Relaxed structures: SrHfO3/Ba0.5Pb0.5Hf0.75Ti0.25O3 on KNbO3(001)

Each layer is strained to the substrate's lattice, and an alloy is one ordered cell. In a superlattice, the layers' middles were held while the interfaces relaxed.

A superlattice of the two layers (Ba5Hf21O72Pb6Sr13Ti3), relaxed in r2SCAN:
120
Lattice="5.652 0 0 0 5.652 0 -0.0236 -0.0914 50.2558" pbc="T T T"
Hf 2.84 2.824 0.015
O 4.559 3.923 0.087
O 0.049 0.09 2.102
Pb 0.127 2.747 2.139
O 2.695 2.794 2.15
Ba 2.847 5.629 2.156
O 4.138 4.241 4.141
O 4.234 1.491 4.182
Ti 2.824 2.817 4.205
O 1.406 4.144 4.211
Hf 5.648 5.64 4.194
O 1.499 1.399 4.254
Ba 2.798 0.002 6.222
O 2.941 2.845 6.251
Pb 5.534 2.868 6.262
O 5.595 5.556 6.288
O 1.101 1.7 8.319
O 3.941 1.107 8.4
Hf 2.817 2.808 8.394
O 1.694 4.509 8.388
Hf 5.643 5.634 8.394
O 4.534 3.916 8.469
O 0.041 0.063 10.5
Pb 0.113 2.745 10.529
O 2.687 2.77 10.538
Ba 2.838 5.614 10.564
O 4.133 4.22 12.533
O 1.493 1.378 12.649
O 4.23 1.476 12.578
Ti 2.813 2.799 12.591
O 1.396 4.122 12.604
Hf 5.639 5.625 12.591
Ba 2.789 -0.016 14.618
O 2.939 2.828 14.644
Pb 5.513 2.853 14.654
O 5.585 5.534 14.682
O 1.09 1.683 16.727
O 3.934 1.087 16.81
Hf 2.812 2.79 16.802
O 1.69 4.494 16.781
Hf 5.637 5.61 16.796
O 4.531 3.893 16.867
O 0.044 0.033 18.911
Pb 0.132 2.711 18.914
O 2.648 2.766 18.943
Ba 2.834 5.594 18.982
O 4.28 1.521 20.943
Ti 2.831 2.761 21.043
O 4.048 4.283 21.018
Hf 5.641 5.583 21.011
O 1.553 1.291 21.103
O 1.348 4.067 21.089
O 2.915 2.732 23.027
Pb 5.599 2.708 23.041
Sr 2.819 5.6 23.009
O 5.518 0.042 23.078
O 1.049 1.698 25.139
Hf 2.798 2.772 25.138
O 1.732 4.532 25.067
O 3.873 1.023 25.234
O 4.543 3.853 25.216
Hf 5.624 5.591 25.163
O 2.712 2.798 27.239
Sr 2.779 5.588 27.245
Sr 5.638 2.768 27.255
O 0.067 5.571 27.251
O 4.542 1.682 29.28
Hf 2.797 2.767 29.338
O 3.877 4.513 29.299
Hf 5.625 5.589 29.346
O 1.719 1.018 29.384
O 1.048 3.84 29.407
O 5.547 -0.054 31.438
O 2.884 2.756 31.436
Sr 5.605 2.758 31.439
Sr 2.815 5.591 31.437
O 1.054 1.682 33.484
Hf 2.802 2.76 33.535
O 1.724 4.508 33.484
Hf 5.628 5.586 33.535
O 3.88 1.012 33.585
O 4.55 3.838 33.585
Sr -0.006 2.757 35.625
O 2.722 2.757 35.625
O 0.057 5.583 35.625
Sr 2.785 5.583 35.625
O 4.55 1.676 37.665
Hf 2.802 2.754 37.715
O 3.88 4.502 37.665
Hf 5.628 5.58 37.715
O 1.724 1.006 37.765
O 1.054 3.832 37.765
O 2.883 2.751 39.805
Sr 5.611 2.751 39.805
Sr 2.82 5.577 39.805
O 5.548 5.577 39.805
O 1.054 1.67 41.842
O 1.724 4.495 41.849
O 3.879 0.998 41.938
Hf 2.803 2.747 41.897
O 4.55 3.826 41.95
Hf 5.628 5.574 41.894
O 0.057 -0.065 43.984
Sr 2.784 -0.079 43.982
Sr -0.009 2.74 43.989
O 2.729 2.73 43.987
O 4.551 1.663 46.049
O 3.883 4.489 46.009
O 1.724 0.996 46.129
Hf 2.804 2.742 46.081
O 1.055 3.818 46.109
Hf -0.022 5.566 46.071
Sr 2.818 5.553 48.146
Sr 5.618 2.743 48.176
O 2.875 2.774 48.173
O 5.564 5.535 48.16
O 3.9 1.008 50.188
O 1.068 1.648 50.211
O 1.699 4.457 50.158
Hf -0.02 5.556 50.239
